Relaxed structures from a DFT study of a free-standing (100) film of 6 cation layers cut from non-polar orthorhombic (Pbcn) HfO2; indexed on a 4.9 × 5.7 × 5.2 Å cell, with 1 × (O replaced by 2 F) on each face per 30 Å² cell

They can include metastable forms, forms that only their symmetry keeps from distorting, and reference structures, such as a clean host or a free molecule. Many lattices were held, and may come from another functional. Learned potentials proposed many of the starting structures, and made any amorphous part.

A film (4 F, 12 Hf and 22 O atoms), relaxed in r2SCAN+rVV10:
38
Lattice="5.2045 0 0 0 5.7082 0 0 0 28.6" pbc="T T F"
F 3.125 2.435 7.018
O 0.329 0.417 7.09
F 2.956 5.168 7.106
Hf 3.982 1.053 8.066
Hf 1.298 4.887 8.273
O 2.216 0.612 9.283
O 4.836 2.296 9.444
O 4.794 5.141 9.355
O 2.178 3.474 9.536
Hf 1.283 1.87 10.628
Hf 3.877 3.863 10.619
O 3.005 2.23 11.716
O 0.383 3.442 11.743
O 0.402 0.607 11.969
O 2.999 5.092 11.977
Hf 3.9 1.012 13.075
Hf 1.291 4.69 13.076
O 2.195 0.597 14.183
O 4.798 5.106 14.189
O 4.798 2.249 14.417
O 2.196 3.448 14.411
Hf 1.298 1.834 15.525
Hf 3.894 3.864 15.524
O 3.005 2.239 16.63
O 0.397 3.462 16.622
O 0.403 0.616 16.884
O 2.986 5.112 16.857
Hf 3.886 0.976 17.972
Hf 1.276 4.691 17.981
O 4.781 5.081 19.064
O 2.234 0.55 19.156
O 2.193 3.413 19.245
O 4.819 2.234 19.316
Hf 3.901 3.667 20.327
Hf 1.381 1.792 20.534
O 2.933 2.428 21.51
F 0.356 3.387 21.494
F 0.524 0.411 21.582

A film (4 F, 12 Hf and 22 O atoms), relaxed in r2SCAN+rVV10:
38
Lattice="5.2045 0 0 0 5.7082 0 0 0 28.5" pbc="T T F"
O 0.252 0.412 7.017
F 2.923 5.169 6.988
F 0.418 3.199 7.061
Hf 1.207 4.709 8.006
Hf 4.014 0.912 8.178
O 2.18 0.581 9.171
O 4.77 5.107 9.262
O 2.209 3.433 9.402
O 4.777 2.223 9.477
Hf 1.311 1.823 10.52
Hf 3.851 3.831 10.582
O 0.395 3.453 11.646
O 2.98 2.243 11.675
O 0.397 0.605 11.894
O 2.99 5.103 11.898
Hf 3.903 1.01 13.011
Hf 1.282 4.684 12.995
O 2.194 0.596 14.112
O 4.793 5.105 14.113
O 4.798 2.254 14.343
O 2.193 3.453 14.341
Hf 1.299 1.837 15.45
Hf 3.89 3.867 15.455
O 3.004 2.242 16.558
O 0.395 3.465 16.551
O 0.401 0.62 16.81
O 2.985 5.116 16.787
Hf 3.885 0.981 17.901
Hf 1.273 4.695 17.908
O 4.78 5.086 18.993
O 2.233 0.556 19.084
O 4.817 2.24 19.245
O 2.192 3.419 19.174
Hf 3.9 3.673 20.256
Hf 1.38 1.798 20.462
O 2.931 2.434 21.439
F 0.354 3.393 21.422
F 0.523 0.418 21.512
